Relaxed point defects in Ti2SiC (P63/mmc)

Each is one defect in a periodic cell, named by the atoms that it adds and removes. Nearby atoms may have rearranged, and its site needn't be the most stable one. Unless it was free, the lattice is the bulk crystal's, which may come from another functional.

Zn in place of one Si atom (C24Si23Ti48Zn), relaxed in r2SCAN:
96
Lattice="-9.1367 -5.2751 0 9.1367 -5.2751 0 0 0 12.805" pbc="T T T"
C -4.567 -7.912 0.013
C 4.567 -7.912 0.013
C -3.046 -5.276 0.013
C 3.046 -5.276 0.013
C -1.522 -2.637 0.013
C 1.522 -2.637 0.013
Ti -1.517 -9.668 1.115
Ti 1.517 -9.668 1.115
Ti 0 -7.04 1.115
Ti -6.093 -7.029 1.181
Ti -3.034 -7.04 1.178
Ti 3.034 -7.04 1.178
Ti 6.093 -7.029 1.181
Ti -4.573 -4.396 1.181
Ti -1.52 -4.4 1.181
Ti 1.52 -4.4 1.181
Ti 4.573 -4.396 1.181
Ti 0 -1.744 1.178
Si -2.949 -8.838 3.201
Zn 0 -8.792 3.201
Si 2.949 -8.838 3.201
Si -4.563 -6.157 3.201
Si -1.435 -6.215 3.201
Si 1.435 -6.215 3.201
Si 4.563 -6.157 3.201
Si -7.623 -6.048 3.201
Si 7.623 -6.048 3.201
Si -3.046 -3.517 3.201
Si 0 -3.511 3.201
Si 3.046 -3.517 3.201
Ti -6.093 -7.029 5.222
Ti -3.034 -7.04 5.225
Ti 3.034 -7.04 5.225
Ti 6.093 -7.029 5.222
Ti -4.573 -4.396 5.222
Ti -1.52 -4.4 5.222
Ti 1.52 -4.4 5.222
Ti 4.573 -4.396 5.222
Ti 0 -1.744 5.225
Ti -1.517 -9.668 5.288
Ti 1.517 -9.668 5.288
Ti 0 -7.04 5.288
C -4.567 -7.912 6.389
C -1.529 -7.909 6.437
C 1.529 -7.909 6.437
C 4.567 -7.912 6.389
C -6.09 -5.276 6.41
C -3.046 -5.276 6.389
C 0 -5.273 6.41
C 3.046 -5.276 6.389
C 6.09 -5.276 6.41
C -1.522 -2.637 6.389
C 1.522 -2.637 6.389
C 0 -0.007 6.437
Ti 0 -8.792 7.613
Ti -4.566 -6.156 7.567
Ti 4.566 -6.156 7.567
Ti -1.531 -6.143 7.589
Ti 1.531 -6.143 7.589
Ti -6.077 -3.515 7.589
Ti -3.046 -3.517 7.559
Ti 0 -3.514 7.567
Ti 3.046 -3.517 7.559
Ti 6.077 -3.515 7.589
Ti -1.528 -0.892 7.589
Ti 1.528 -0.892 7.589
Si -3.065 -7.022 9.604
Si 0 -7.006 9.604
Si 3.065 -7.022 9.604
Si -7.59 -4.41 9.604
Si -4.536 -4.405 9.604
Si -1.531 -4.363 9.604
Si 1.531 -4.363 9.604
Si 4.536 -4.405 9.604
Si 7.59 -4.41 9.604
Si -3.07 -1.782 9.604
Si 0 -1.781 9.604
Si 3.07 -1.782 9.604
Ti 0 -8.792 11.595
Ti -4.566 -6.156 11.64
Ti 4.566 -6.156 11.64
Ti -1.531 -6.143 11.619
Ti 1.531 -6.143 11.619
Ti -6.077 -3.515 11.619
Ti -3.046 -3.517 11.649
Ti 0 -3.514 11.64
Ti 3.046 -3.517 11.649
Ti 6.077 -3.515 11.619
Ti -1.528 -0.892 11.619
Ti 1.528 -0.892 11.619
C -1.529 -7.909 12.77
C 1.529 -7.909 12.77
C -6.09 -5.276 12.797
C 0 -5.273 12.797
C 6.09 -5.276 12.797
C 0 -0.007 12.77
